Relaxed surfaces of Ti5B4CHg3N (P3m1)

Miller indices refer to the conventional cell with roughly a = 3.0 Å, c = 21.1 Å. A slab's termination, or an adsorbate's site, needn't be the most stable one. Unless it was free, the lattice is the bulk crystal's, which may come from another functional.

A (0001) slab (4 B, 1 C, 3 Hg, 1 N and 5 Ti atoms), relaxed in PBEsol with the first 9 atoms held:
14
Lattice="3.0542 0 0 -1.5271 2.645 0 0 0 33.0709" pbc="T T F"
Ti 1.527 0.882 12.483
N 0 1.763 13.476
Ti 0 0 14.722
B 1.527 0.882 16.318
B 0 1.763 16.334
Ti 0 0 17.895
B 1.527 0.882 19.491
B 0 1.763 19.474
Ti 0 0 21.089
Hg 0 0 7.24
Hg 0 0 10.172
C 0 1.763 22.357
Ti 1.527 0.882 23.401
Hg 0 0 25.755

A (10-12) slab (20 B, 5 C, 15 Hg, 5 N and 25 Ti atoms), relaxed in PBEsol with the first 37 atoms held:
70
Lattice="3.0542 0 0 0 21.8512 0 0 0 30.0229" pbc="T T F"
Hg 1.527 9.7 11.723
Ti 0 20.572 11.709
Ti 0 14.894 12.11
Ti 1.527 4.272 12.186
B 1.527 18.844 12.187
Hg 1.527 12.445 12.408
Ti 0 1.82 12.483
B 1.527 0.039 12.947
B 0 18.615 13.039
Ti 1.527 16.853 13.507
C 1.527 2.833 13.644
Hg 0 6.314 13.604
B 0 21.693 13.807
N 0 15.43 14.061
Hg 0 9.06 14.289
Ti 1.527 19.932 14.276
Ti 1.527 14.253 14.676
Ti 0 3.632 14.752
B 0 18.204 14.753
Ti 1.527 1.179 15.049
Hg 0 11.805 14.974
B 0 21.25 15.513
B 1.527 17.975 15.605
Ti 0 16.212 16.074
C 0 2.193 16.21
Hg 1.527 5.673 16.17
B 1.527 21.053 16.373
N 1.527 14.79 16.627
Ti 0 19.291 16.842
Hg 1.527 8.42 16.855
Ti 0 13.613 17.243
Ti 1.527 2.991 17.318
B 1.527 17.563 17.319
Hg 1.527 11.164 17.54
Ti 0 0.539 17.615
B 1.527 20.61 18.08
B 0 17.335 18.171
Ti 0 2.886 7.509
B 1.527 1.29 7.934
C 1.527 4.029 8.41
B 0 0.99 8.644
Ti 1.527 21.124 9.234
Ti 0 4.829 9.535
B 0 19.478 9.695
Ti 1.527 2.413 9.973
B 0 0.614 10.386
B 1.527 19.145 10.388
Hg 1.527 6.982 10.83
C 0 3.473 11.087
Ti 0 17.472 11.079
B 1.527 0.447 11.243
N 1.527 16.032 11.464
Ti 1.527 15.577 18.573
C 1.527 1.515 18.847
Hg 0 5.067 18.774
B 0 20.285 18.851
N 0 14.206 19.159
Ti 1.527 18.675 19.324
Hg 0 7.73 19.63
Ti 0 2.416 19.77
Ti 1.527 12.966 19.794
B 0 17.022 19.977
Hg 0 10.473 20.144
B 1.527 16.656 20.616
Ti 0 14.97 21.05
Hg 1.527 4.266 21.492
N 1.527 13.667 21.797
Ti 0 12.448 22.165
Hg 1.527 7.149 22.392
Hg 1.527 10.114 22.94

A (01-12) slab (20 B, 5 C, 15 Hg, 5 N and 25 Ti atoms), relaxed in PBEsol with the first 37 atoms held:
70
Lattice="3.0542 0 0 0 21.8512 0 0 0 30.0013" pbc="T T F"
Ti 0 0.001 11.714
Hg 1.527 10.981 11.701
Ti 0 5.766 12.093
B 1.527 1.747 12.188
Ti 1.527 16.388 12.169
Hg 1.527 8.235 12.386
Ti 0 18.774 12.483
B 1.527 20.552 12.948
B 0 1.977 13.039
Ti 1.527 3.741 13.507
Hg 0 14.366 13.582
N 1.527 17.778 13.64
B 0 20.75 13.807
C 0 5.181 14.057
Ti 1.527 0.642 14.281
Hg 0 11.621 14.267
Ti 1.527 6.406 14.66
Ti 0 17.028 14.735
B 0 2.387 14.754
Hg 0 8.875 14.952
Ti 1.527 19.414 15.049
B 0 21.192 15.514
B 1.527 2.617 15.605
Ti 0 4.381 16.074
Hg 1.527 15.006 16.149
N 0 18.418 16.206
B 1.527 21.39 16.373
C 1.527 5.821 16.623
Ti 0 1.282 16.847
Hg 1.527 12.261 16.834
Ti 0 7.047 17.226
B 1.527 3.027 17.32
Ti 1.527 17.669 17.302
Hg 1.527 9.515 17.519
Ti 0 20.054 17.615
B 1.527 21.832 18.08
B 0 3.257 18.171
Ti 0 17.641 7.612
B 1.527 19.277 7.925
N 1.527 16.537 8.494
B 0 19.609 8.619
Ti 1.527 21.288 9.241
Ti 0 15.813 9.589
B 0 1.088 9.698
Ti 1.527 18.181 9.987
B 1.527 1.415 10.399
B 0 19.978 10.387
Hg 1.527 13.701 10.852
Ti 0 3.114 11.056
N 0 17.158 11.101
B 1.527 20.139 11.245
C 1.527 4.562 11.431
Ti 1.527 5.027 18.606
Hg 0 15.584 18.763
N 1.527 19.088 18.799
B 0 0.289 18.867
C 0 6.443 19.184
Ti 1.527 1.896 19.334
Hg 0 12.916 19.613
Ti 0 18.229 19.697
Ti 1.527 7.672 19.835
B 0 3.602 19.951
Hg 0 10.171 20.147
B 1.527 3.96 20.628
Ti 0 5.617 21.127
Hg 1.527 16.487 21.439
C 1.527 6.986 21.874
Ti 0 8.24 22.253
Hg 1.527 13.624 22.354
Hg 1.527 10.667 22.94

A (0001) slab (4 B, 1 C, 3 Hg, 1 N and 5 Ti atoms), relaxed in PBEsol with the first 9 atoms held:
14
Lattice="3.0542 0 0 -1.5271 2.645 0 0 0 33.0721" pbc="T T F"
Ti 0 0 11.893
B 1.527 0.882 13.489
B 0 1.763 13.505
Ti 0 0 15.066
B 0 1.763 16.645
B 1.527 0.882 16.662
Ti 0 0 18.26
C 0 1.763 19.525
Ti 1.527 0.882 20.567
Hg 0 0 7.328
Ti 1.527 0.882 9.639
N 0 1.763 10.634
Hg 0 0 22.925
Hg 0 0 25.84

A (10-11) slab (16 B, 4 C, 12 Hg, 4 N and 20 Ti atoms), relaxed in PBEsol with the first 24 atoms held:
56
Lattice="3.0542 0 0 1.5271 21.3655 0 0 0 26.8679" pbc="T T F"
Hg 1.527 10.248 11.294
C 3.054 3.989 11.401
B 3.054 19.257 11.529
Hg 1.527 13.055 11.644
B 1.527 1.039 11.922
Ti 1.527 17.563 12.206
Ti 1.527 4.915 12.405
Ti 1.527 20.712 12.599
N 3.054 16.217 12.927
Ti 3.054 2.516 12.995
B 3.054 19.054 13.281
Hg 3.054 7.112 13.568
B 1.527 0.804 13.67
Ti 1.527 15.123 13.679
Hg 3.054 9.921 13.918
C 1.527 3.662 14.026
B 1.527 18.929 14.154
Hg 3.054 12.728 14.269
B 3.054 0.712 14.547
Ti 3.054 17.236 14.831
Ti 3.054 4.587 15.03
Ti 3.054 20.385 15.224
Ti 1.527 2.189 15.619
N 1.527 15.89 15.552
Ti 1.527 21.25 7.557
Ti 3.054 3.061 7.926
B 3.054 19.7 8.147
B 1.527 1.378 8.456
C 1.527 4.268 8.683
B 1.527 19.457 8.868
B 3.054 1.312 9.333
Ti 3.054 5.181 9.716
Ti 3.054 17.885 9.722
Ti 3.054 21.025 10.039
N 1.527 16.509 10.275
Ti 1.527 2.806 10.385
B 1.527 19.352 10.681
Hg 1.527 7.451 10.757
B 3.054 1.122 11.079
Ti 3.054 15.468 11.052
B 1.527 18.76 15.964
Hg 1.527 6.815 16.224
Ti 3.054 14.76 16.322
B 3.054 0.478 16.364
C 3.054 3.345 16.72
B 3.054 18.546 16.709
Hg 1.527 9.553 16.764
B 1.527 0.36 16.919
Hg 1.527 12.33 16.93
Ti 1.527 16.907 17.334
Ti 1.527 4.32 17.55
N 3.054 15.701 18.226
Ti 1.527 14.525 18.727
Hg 3.054 6.366 19.021
Hg 3.054 9.306 19.564
Hg 3.054 12.286 19.748

A (20-23) slab (32 B, 8 C, 24 Hg, 8 N and 40 Ti atoms), relaxed in PBEsol with the first 56 atoms held:
112
Lattice="3.0542 0 0 1.5271 43.1384 0 0 0 28.2923" pbc="T T F"
Hg 1.527 12.77 11.843
B 1.527 22.23 11.819
N 3.054 37.661 12.016
Ti 1.527 42.167 11.962
Ti 1.527 4.598 12.107
B 3.054 18.967 12.105
Hg 3.054 28.533 12.102
C 1.527 25.061 12.349
Ti 3.054 2.168 12.55
B 3.054 40.47 12.542
Hg 3.054 31.315 12.622
Ti 1.527 17.235 12.678
B 3.054 22.085 12.689
Ti 1.527 36.523 12.7
B 1.527 0.418 13.119
Hg 3.054 34.096 13.143
N 3.054 15.848 13.316
Ti 1.527 20.354 13.262
Hg 3.054 6.721 13.402
Ti 3.054 25.924 13.407
B 1.527 40.293 13.405
C 1.527 3.249 13.649
B 3.054 18.658 13.842
Ti 1.527 23.494 13.85
Hg 3.054 9.503 13.922
B 3.054 0.273 13.989
Ti 1.527 14.71 14
Ti 3.054 38.561 13.978
Hg 3.054 12.283 14.443
B 3.054 21.744 14.419
N 1.527 37.174 14.616
Ti 3.054 41.68 14.562
Ti 3.054 4.111 14.707
B 1.527 18.48 14.705
Hg 1.527 28.047 14.702
C 3.054 24.575 14.949
Ti 1.527 1.681 15.15
B 1.527 39.984 15.142
Hg 1.527 30.829 15.222
Ti 3.054 16.749 15.278
B 1.527 21.599 15.289
Ti 3.054 36.036 15.3
Hg 1.527 33.609 15.743
B 1.527 43.07 15.719
N 1.527 15.362 15.916
Ti 3.054 19.868 15.862
Hg 1.527 6.234 16.002
Ti 1.527 25.437 16.007
B 3.054 39.806 16.005
C 3.054 2.762 16.249
B 1.527 18.171 16.441
Ti 3.054 23.007 16.449
Hg 1.527 9.016 16.522
Ti 3.054 14.224 16.6
Ti 1.527 38.075 16.578
B 3.054 42.925 16.589
Ti 3.054 2.938 7.519
B 1.527 1.372 8.04
Ti 1.527 21.202 8.253
C 1.527 4.131 8.352
B 3.054 1.112 8.764
B 3.054 19.617 8.751
Ti 1.527 24.374 8.826
B 3.054 22.649 9.233
Ti 3.054 4.996 9.427
B 1.527 19.333 9.459
Ti 3.054 42.572 9.458
C 3.054 25.529 9.664
Ti 1.527 2.611 10.009
B 1.527 40.954 10.019
B 1.527 22.526 10.103
Ti 3.054 17.71 10.217
B 3.054 0.839 10.527
Hg 1.527 7.217 10.589
N 1.527 16.303 10.686
Ti 3.054 20.828 10.717
B 3.054 40.667 10.729
Ti 1.527 26.372 10.761
C 3.054 3.737 11.057
Hg 1.527 10.015 11.115
B 1.527 19.117 11.263
Ti 3.054 23.949 11.257
B 1.527 0.724 11.392
Ti 3.054 15.217 11.398
Ti 1.527 39.046 11.521
Hg 1.527 11.754 17.071
B 1.527 21.252 17.089
Ti 1.527 41.244 17.086
Ti 1.527 3.664 17.181
B 3.054 17.947 17.214
N 3.054 36.737 17.193
Hg 3.054 27.593 17.33
B 3.054 21.096 17.635
C 1.527 24.095 17.62
Ti 1.527 16.283 17.755
B 3.054 39.608 17.838
Ti 1.527 35.537 17.896
Hg 3.054 30.303 18.027
Hg 3.054 33.075 18.374
Ti 3.054 25.019 18.506
B 1.527 39.282 18.511
N 3.054 15.024 18.57
Hg 3.054 5.624 18.757
Ti 1.527 13.822 18.999
Ti 3.054 37.62 19.043
Hg 3.054 8.567 19.341
Hg 3.054 11.525 19.869
N 1.527 36.359 19.86
Hg 1.527 26.968 20.102
Ti 3.054 35.163 20.292
Hg 1.527 29.889 20.807
Hg 1.527 32.869 21.188

A (10-13) slab (20 B, 5 C, 15 Hg, 5 N and 25 Ti atoms), relaxed in PBEsol with the first 28 atoms held:
70
Lattice="3.0542 0 0 1.5271 22.6374 0 0 0 28.2159" pbc="T T F"
Ti 3.054 1.138 12.304
Ti 1.527 3.608 12.287
B 1.527 18.69 12.284
Hg 1.527 9.054 12.443
Ti 3.054 16.885 12.55
B 3.054 21.954 12.564
N 1.527 15.409 12.939
Hg 1.527 11.704 13.434
Ti 3.054 14.17 13.416
B 1.527 21.661 13.396
C 1.527 2.014 13.573
Ti 3.054 19.857 13.662
Hg 3.054 5.476 13.928
B 1.527 18.086 13.941
Ti 1.527 0.211 14.781
Ti 3.054 2.681 14.765
B 3.054 17.763 14.761
Hg 3.054 8.127 14.92
Ti 1.527 15.958 15.027
B 1.527 21.027 15.041
N 3.054 14.482 15.416
Hg 3.054 10.777 15.912
Ti 1.527 13.243 15.893
B 3.054 20.734 15.873
C 3.054 1.087 16.05
Ti 1.527 18.93 16.139
Hg 1.527 4.549 16.405
B 3.054 17.159 16.418
Ti 3.054 2.722 7.464
B 1.527 1.1 7.735
B 3.054 0.731 8.412
C 1.527 3.754 8.48
Ti 3.054 21.604 8.811
Hg 3.054 7.381 8.854
B 1.527 19.931 9.092
Ti 3.054 4.474 9.658
Hg 3.054 10.147 9.721
B 3.054 19.521 9.734
Ti 1.527 2.002 9.882
B 3.054 0.165 10.1
Ti 1.527 17.795 10.205
N 3.054 16.336 10.416
Hg 3.054 12.729 10.837
Ti 1.527 15.151 10.929
B 3.054 22.545 10.927
C 3.054 2.952 11.091
Ti 1.527 20.766 11.241
Hg 1.527 6.395 11.39
B 3.054 18.997 11.479
B 1.527 16.858 17.248
Ti 1.527 1.778 17.268
Ti 1.527 21.923 17.266
Ti 3.054 15.05 17.44
Hg 1.527 7.108 17.596
B 3.054 20.12 17.59
N 1.527 13.622 17.864
Ti 3.054 12.316 18.347
B 1.527 19.695 18.274
Hg 1.527 9.792 18.412
Ti 3.054 18.035 18.545
C 1.527 0.094 18.598
B 1.527 16.323 19.003
Hg 3.054 3.675 19.094
Ti 3.054 0.933 19.533
B 3.054 15.884 19.594
Ti 1.527 14.158 19.829
Hg 3.054 6.289 20.343
N 3.054 12.779 20.416
Ti 1.527 11.52 20.643
Hg 3.054 9.109 21.159

A (11-20) slab (28 B, 7 C, 21 Hg, 7 N and 35 Ti atoms), relaxed in PBEsol:
98
Lattice="5.2899 0 0 0 21.2012 0 0 0 23.8625" pbc="T T F"
Hg 5.216 10.719 6.989
Hg 5.167 7.801 7.193
Hg 5.175 13.623 7.164
B 1.848 1.521 7.424
B 3.559 1.558 7.423
Ti 0.117 3.059 7.428
C 1.74 4.437 7.369
Ti 3.355 5.474 7.379
B 3.558 19.604 7.426
B 1.848 19.666 7.438
Ti 0.049 21.189 7.41
Ti 3.312 15.83 7.484
N 1.732 16.824 7.476
Ti 0.113 18.117 7.491
Hg 2.603 10.642 8.54
Hg 2.56 7.852 8.713
Hg 2.559 13.426 8.731
C 4.413 4.425 8.771
Ti 0.873 5.489 8.814
N 4.416 16.826 8.839
Ti 2.692 -0.001 8.904
B 0.925 1.572 8.904
B 4.456 1.558 8.9
Ti 2.67 3.163 8.863
Ti 0.849 15.782 8.882
Ti 2.678 18.067 8.915
B 0.923 19.641 8.917
B 4.455 19.668 8.913
Hg 0.003 10.65 10.281
Ti 0.035 0.008 10.44
B 1.798 1.585 10.424
B 3.564 1.606 10.42
Ti 0.022 3.212 10.396
C 1.775 4.478 10.39
Ti 3.54 5.499 10.358
Hg 5.242 7.84 10.387
Hg 5.224 13.456 10.385
Ti 3.515 15.782 10.377
N 1.763 16.772 10.423
Ti 0.011 18.022 10.414
B 3.564 19.633 10.428
B 1.797 19.654 10.433
Ti 2.679 0.013 11.931
B 0.913 1.61 11.931
B 4.443 1.601 11.931
Ti 2.668 3.221 11.931
C 4.419 4.484 11.931
Ti 0.895 5.521 11.931
Hg 2.614 7.837 11.931
Hg 2.674 10.65 11.931
Hg 2.605 13.47 11.931
Ti 0.878 15.749 11.931
N 4.408 16.755 11.931
Ti 2.659 18.019 11.931
B 0.912 19.628 11.931
B 4.441 19.641 11.931
Ti 0.035 0.008 13.423
B 1.798 1.585 13.438
B 3.564 1.606 13.442
N 1.763 16.772 13.439
Ti 0.011 18.022 13.448
B 3.564 19.633 13.434
B 1.797 19.654 13.429
Ti 0.022 3.212 13.466
C 1.775 4.478 13.472
Ti 3.54 5.499 13.505
Hg 5.242 7.84 13.475
Hg 5.224 13.456 13.477
Ti 3.515 15.782 13.485
Hg 0.003 10.65 13.582
Ti 2.678 18.067 14.947
B 0.923 19.641 14.946
B 4.455 19.668 14.95
Ti 2.692 -0.001 14.958
B 0.925 1.572 14.958
B 4.456 1.558 14.963
Ti 2.67 3.163 15
Ti 0.873 5.489 15.048
Ti 0.849 15.782 14.98
N 4.416 16.826 15.024
C 4.413 4.425 15.092
Hg 2.56 7.852 15.149
Hg 2.559 13.426 15.132
Hg 2.603 10.642 15.322
B 1.848 1.521 16.439
B 3.559 1.558 16.44
Ti 0.117 3.059 16.434
Ti 3.312 15.83 16.379
N 1.732 16.824 16.387
Ti 0.113 18.117 16.372
B 3.558 19.604 16.437
B 1.848 19.666 16.424
C 1.74 4.437 16.493
Ti 3.355 5.474 16.484
Ti 0.049 21.189 16.452
Hg 5.167 7.801 16.669
Hg 5.175 13.623 16.699
Hg 5.216 10.719 16.873

A (01-13) slab (20 B, 5 C, 15 Hg, 5 N and 25 Ti atoms), relaxed in PBEsol with the first 28 atoms held:
70
Lattice="3.0542 0 0 -1.5271 22.6374 0 0 0 28.1847" pbc="T T F"
B 1.527 1.187 12.284
Ti 1.527 16.334 12.263
Ti 0 18.74 12.304
Hg 1.527 10.908 12.411
Ti 0 2.993 12.55
B 1.527 20.559 12.565
C 1.527 4.486 12.932
Ti 0 5.772 13.392
Hg 1.527 8.258 13.403
B 0 20.853 13.396
N 1.527 17.882 13.567
Ti 0 0.001 13.669
B 1.527 1.789 13.942
Hg 0 14.485 13.897
Ti 0 17.261 14.741
B 0 2.114 14.761
Ti 1.527 19.667 14.781
Hg 0 11.836 14.888
Ti 1.527 3.92 15.027
B 0 21.486 15.042
C 0 5.413 15.409
Ti 1.527 6.699 15.869
Hg 0 9.185 15.88
B 1.527 21.78 15.873
N 0 18.809 16.044
Ti 1.527 0.928 16.146
B 0 2.716 16.419
Hg 1.527 15.412 16.374
Ti 0 17.084 7.584
B 1.527 18.745 7.725
B 0 19.142 8.382
N 1.527 16.103 8.581
Hg 0 12.607 8.79
Ti 1.527 20.872 8.818
B 0 22.549 9.094
B 0 0.318 9.741
Hg 0 9.849 9.671
Ti 0 15.446 9.718
Ti 1.527 17.872 9.897
B 0 19.707 10.1
Ti 1.527 2.064 10.181
C 0 3.534 10.374
Hg 0 7.257 10.781
Ti 1.527 4.787 10.88
B 1.527 19.959 10.93
N 0 16.963 11.103
Ti 0 21.726 11.245
Hg 1.527 13.554 11.377
B 0 0.868 11.473
B 1.527 3.021 17.248
Ti 1.527 18.14 17.235
Ti 0 20.588 17.249
Ti 0 4.844 17.469
Hg 1.527 12.835 17.57
B 1.527 22.404 17.575
C 1.527 6.318 17.881
B 1.527 0.169 18.285
Ti 0 7.614 18.385
Hg 1.527 10.148 18.422
N 1.527 19.775 18.53
Ti 0 1.824 18.556
B 1.527 3.583 18.971
Hg 0 16.272 19.057
Ti 0 19.001 19.458
B 0 4.017 19.601
Ti 1.527 5.721 19.904
Hg 0 13.697 20.323
C 0 7.163 20.487
Ti 1.527 8.454 20.721
Hg 0 10.919 21.188

A (02-23) slab (32 B, 8 C, 24 Hg, 8 N and 40 Ti atoms), relaxed in PBEsol with the first 56 atoms held:
112
Lattice="3.0542 0 0 -1.5271 43.1384 0 0 0 28.2759" pbc="T T F"
Hg 1.527 8.18 11.826
B 0 41.768 11.82
Ti 0 21.814 11.966
C 1.527 26.359 12.012
B 0 1.894 12.106
Ti 1.527 16.332 12.095
Hg 1.527 35.555 12.085
N 0 38.958 12.346
Ti 0 18.695 12.55
B 1.527 23.528 12.542
Hg 1.527 32.775 12.606
Ti 1.527 3.627 12.678
Ti 0 27.546 12.687
B 1.527 41.914 12.689
B 1.527 20.442 13.12
Hg 1.527 29.993 13.126
Ti 1.527 0.488 13.266
C 0 5.033 13.312
Hg 0 14.229 13.385
B 0 23.707 13.406
Ti 1.527 38.144 13.395
N 1.527 17.632 13.646
B 0 2.202 13.842
Ti 0 40.507 13.85
Hg 0 11.449 13.906
Ti 1.527 6.22 13.987
B 0 20.588 13.989
Ti 1.527 25.44 13.978
Hg 0 8.667 14.426
B 1.527 42.254 14.42
Ti 1.527 22.3 14.566
C 0 26.845 14.612
B 1.527 2.381 14.706
Ti 0 16.818 14.695
Hg 0 36.042 14.685
N 1.527 39.444 14.945
Ti 1.527 19.181 15.15
B 0 24.014 15.142
Hg 0 33.261 15.206
Ti 0 4.114 15.278
Ti 1.527 28.032 15.287
B 0 42.401 15.289
B 0 20.928 15.72
Hg 0 30.479 15.726
Ti 0 0.974 15.866
C 1.527 5.519 15.912
Hg 1.527 14.716 15.985
B 1.527 24.193 16.006
Ti 0 38.631 15.995
N 0 18.118 16.245
B 1.527 2.688 16.442
Ti 1.527 40.994 16.449
Hg 1.527 11.935 16.505
Ti 0 6.706 16.587
B 1.527 21.075 16.589
Ti 0 25.926 16.578
Ti 0 17.852 7.618
B 1.527 19.463 8.029
Ti 0 42.723 8.235
N 1.527 16.698 8.434
B 0 1.165 8.736
B 0 19.755 8.743
Ti 0 39.593 8.868
B 1.527 41.312 9.26
B 1.527 1.457 9.457
Ti 0 15.915 9.485
Ti 1.527 21.396 9.458
N 1.527 38.471 9.706
Ti 1.527 18.251 10.021
B 0 23.009 10.016
B 0 41.458 10.112
Ti 0 3.12 10.18
B 0 20.019 10.528
C 1.527 4.54 10.632
Hg 1.527 13.738 10.627
Ti 0 0.002 10.717
B 1.527 23.299 10.737
Ti 0 37.707 10.773
Hg 1.527 10.935 11.092
N 0 17.165 11.074
B 1.527 1.72 11.253
Ti 0 5.693 11.347
Ti 1.527 40.052 11.276
B 1.527 20.129 11.394
Ti 0 24.953 11.508
Hg 1.527 9.184 17.061
Ti 1.527 17.262 17.132
Ti 0 22.745 17.088
B 0 42.768 17.093
B 0 2.935 17.222
C 1.527 27.316 17.217
Hg 1.527 36.457 17.319
N 0 39.941 17.564
B 1.527 42.89 17.64
Ti 1.527 4.58 17.793
B 1.527 24.417 17.816
Ti 0 28.498 17.946
Hg 1.527 33.741 18.015
Hg 1.527 30.967 18.381
Ti 1.527 39.038 18.418
B 0 24.739 18.518
C 0 5.917 18.602
Hg 0 15.394 18.73
Ti 1.527 7.143 19.054
Ti 1.527 26.366 19.111
Hg 0 12.465 19.316
Hg 0 9.522 19.864
C 0 27.691 19.938
Hg 0 37.196 20.051
Ti 1.527 28.916 20.393
Hg 0 34.285 20.782
Hg 0 31.307 21.198

A (01-11) slab (16 B, 4 C, 12 Hg, 4 N and 20 Ti atoms), relaxed in PBEsol with the first 24 atoms held:
56
Lattice="3.0542 0 0 -1.5271 21.3655 0 0 0 26.8543" pbc="T T F"
Hg 0 11.23 11.28
N 1.527 17.418 11.397
B 1.527 2.131 11.527
Hg 0 8.422 11.63
B 0 20.348 11.92
Ti 0 3.826 12.204
Ti 0 16.542 12.394
Ti 0 0.656 12.599
C 1.527 5.19 12.922
Ti 1.527 18.873 12.992
B 1.527 2.332 13.279
Hg 1.527 14.365 13.554
Ti 0 6.334 13.668
B 0 20.582 13.667
Hg 1.527 11.558 13.905
N 0 17.745 14.021
B 0 2.458 14.151
Hg 1.527 8.749 14.255
B 1.527 20.676 14.544
Ti 1.527 4.153 14.828
Ti 1.527 16.87 15.019
Ti 1.527 0.984 15.224
C 0 5.517 15.547
Ti 0 19.2 15.617
Ti 0 0.059 7.535
Ti 1.527 18.292 7.964
B 1.527 1.608 8.126
B 0 19.968 8.483
N 0 17.119 8.723
B 0 1.858 8.86
B 1.527 20.058 9.344
Ti 1.527 3.473 9.681
Ti 1.527 16.285 9.732
Ti 1.527 0.33 10.037
C 0 4.863 10.216
Ti 0 18.581 10.404
B 0 2.011 10.667
Hg 0 14.045 10.774
Ti 1.527 5.97 11.001
B 1.527 20.258 11.087
B 0 2.635 15.958
Hg 0 14.624 16.211
Ti 1.527 6.649 16.342
B 1.527 20.933 16.367
B 1.527 2.852 16.716
Hg 0 11.875 16.738
N 1.527 18.084 16.664
Hg 0 9.087 16.93
B 0 21.016 16.921
Ti 0 4.459 17.381
Ti 0 17.133 17.464
C 1.527 5.73 18.287
Ti 0 6.928 18.813
Hg 1.527 15.195 18.979
Hg 1.527 12.254 19.527
Hg 1.527 9.263 19.759
